Relaxed surfaces of Ni3Cu (I4/mmm)

Miller indices refer to the conventional cell with roughly a = 3.5 Å, c = 6.9 Å. A slab's termination, or an adsorbate's site, needn't be the most stable one. Unless it was free, the lattice is the bulk crystal's, which may come from another functional.

A (112) slab (6 Cu and 18 Ni atoms, net moment 12.2 μB), relaxed in r2SCAN:
24
Lattice="4.2757 0 0 0 4.9595 0 0 0 24.2406" pbc="T T F"
Cu 4.266 2.48 7.013
Ni 4.272 0 7.123
Ni 2.126 1.235 7.11
Ni 2.126 3.724 7.11
Cu 2.836 0 9.116
Ni 0.699 1.249 9.078
Ni 2.853 2.48 9.086
Ni 0.699 3.711 9.078
Ni 1.396 0 11.105
Ni 3.547 1.243 11.116
Cu 1.407 2.48 11.104
Ni 3.547 3.717 11.116
Cu 4.23 0 13.137
Ni 2.09 1.237 13.124
Ni 4.24 2.48 13.135
Ni 2.09 3.723 13.124
Cu 2.8 2.48 15.125
Ni 2.784 0 15.154
Ni 0.662 1.231 15.163
Ni 0.662 3.729 15.163
Ni 3.511 1.244 17.131
Ni 1.364 2.48 17.117
Ni 3.511 3.715 17.131
Cu 1.371 0 17.228

A (001) slab (3 Cu and 9 Ni atoms, net moment 5.9 μB), relaxed in r2SCAN with the first 4 atoms held:
12
Lattice="3.5069 0 0 0 3.5069 0 0 0 22.848" pbc="T T F"
Ni 1.753 0 10.553
Ni 0 1.753 10.553
Ni 0 0 12.295
Cu 1.753 1.753 12.295
Ni 1.753 0 7.083
Ni 0 1.753 7.083
Cu 0 0 8.811
Ni 1.753 1.753 8.766
Ni 1.753 0 14.053
Ni 0 1.753 14.053
Ni 1.753 1.753 15.676
Cu 0 0 15.804

A (111) slab (18 Cu and 54 Ni atoms, net moment 37 μB), relaxed in r2SCAN:
72
Lattice="4.9595 0 0 0 14.7892 0 0 0 24.6527" pbc="T T F"
Ni 1.238 5.271 7.193
Ni 3.721 5.271 7.193
Cu 0 3.214 7.604
Ni 2.48 3.26 7.722
Cu 2.48 10.708 7.683
Ni 0 10.679 7.789
Ni 1.249 1.216 8.283
Ni 3.71 1.216 8.283
Ni 1.238 8.66 8.261
Ni 3.722 8.66 8.261
Cu 0 13.928 8.727
Ni 0 6.622 8.789
Cu 2.48 6.62 8.769
Ni 2.48 13.97 8.848
Ni 1.236 4.507 9.397
Ni 3.724 4.507 9.397
Ni 1.25 11.934 9.395
Ni 3.709 11.934 9.395
Ni 0 2.458 9.992
Cu 2.48 2.45 10.026
Cu 0 9.864 10.042
Ni 2.48 9.87 9.995
Ni 1.229 0.373 10.553
Ni 3.731 0.373 10.553
Ni 1.241 7.787 10.567
Ni 3.719 7.787 10.567
Cu 0 5.728 11.141
Ni 2.48 5.724 11.133
Ni 0 13.114 11.145
Cu 2.48 13.122 11.175
Ni 1.235 3.679 11.747
Ni 3.725 3.679 11.747
Ni 1.245 11.079 11.765
Ni 3.715 11.079 11.765
Cu 0 1.618 12.326
Ni 2.48 1.618 12.326
Ni 0 9.013 12.326
Cu 2.48 9.013 12.326
Ni 1.245 6.947 12.888
Ni 3.715 6.947 12.888
Ni 1.235 14.347 12.905
Ni 3.725 14.347 12.905
Ni 0 4.912 13.507
Cu 2.48 4.904 13.478
Cu 0 12.298 13.512
Ni 2.48 12.302 13.519
Ni 1.229 2.864 14.1
Ni 3.731 2.864 14.1
Ni 1.241 10.239 14.086
Ni 3.719 10.239 14.086
Cu 2.48 0.787 14.627
Cu 0 8.162 14.611
Ni 0 0.779 14.66
Ni 2.48 8.156 14.657
Ni 1.25 6.092 15.258
Ni 3.709 6.092 15.258
Ni 1.236 13.519 15.256
Ni 3.724 13.519 15.256
Ni 2.48 4.056 15.805
Cu 0 4.098 15.925
Ni 0 11.404 15.863
Cu 2.48 11.406 15.883
Ni 1.249 2.021 16.369
Ni 3.71 2.021 16.369
Ni 1.238 9.366 16.392
Ni 3.722 9.366 16.392
Ni 0 7.347 16.863
Ni 2.48 14.766 16.931
Cu 0 0.022 17.049
Cu 2.48 7.318 16.97
Ni 1.238 12.755 17.459
Ni 3.721 12.755 17.459

A (110) slab (10 Cu and 30 Ni atoms, net moment 20.2 μB), relaxed in r2SCAN:
40
Lattice="4.9595 0 0 0 6.9664 0 0 0 26.5387" pbc="T T F"
Ni 1.24 5.225 7.224
Ni 3.72 5.225 7.224
Ni 0 0.012 8.35
Cu 2.48 0.087 8.255
Cu 0 3.396 8.255
Ni 2.48 3.472 8.35
Ni 1.24 1.742 9.532
Ni 3.72 1.742 9.532
Ni 1.24 5.225 9.554
Ni 3.72 5.225 9.554
Cu 0 0.008 10.804
Ni 2.48 0 10.78
Ni 0 3.483 10.78
Cu 2.48 3.475 10.804
Ni 1.24 1.742 12.025
Ni 3.72 1.742 12.025
Ni 1.24 5.225 12.03
Ni 3.72 5.225 12.03
Ni 0 0 13.269
Cu 2.48 0 13.269
Cu 0 3.483 13.269
Ni 2.48 3.483 13.269
Ni 1.24 1.742 14.508
Ni 3.72 1.742 14.508
Ni 1.24 5.225 14.513
Ni 3.72 5.225 14.513
Cu 2.48 3.491 15.734
Cu 0 6.958 15.734
Ni 2.48 0 15.759
Ni 0 3.483 15.759
Ni 1.24 1.742 16.985
Ni 3.72 1.742 16.985
Ni 1.24 5.225 17.007
Ni 3.72 5.225 17.007
Ni 2.48 3.495 18.189
Ni 0 6.955 18.189
Cu 0 3.57 18.284
Cu 2.48 6.879 18.284
Ni 1.24 1.742 19.314
Ni 3.72 1.742 19.314
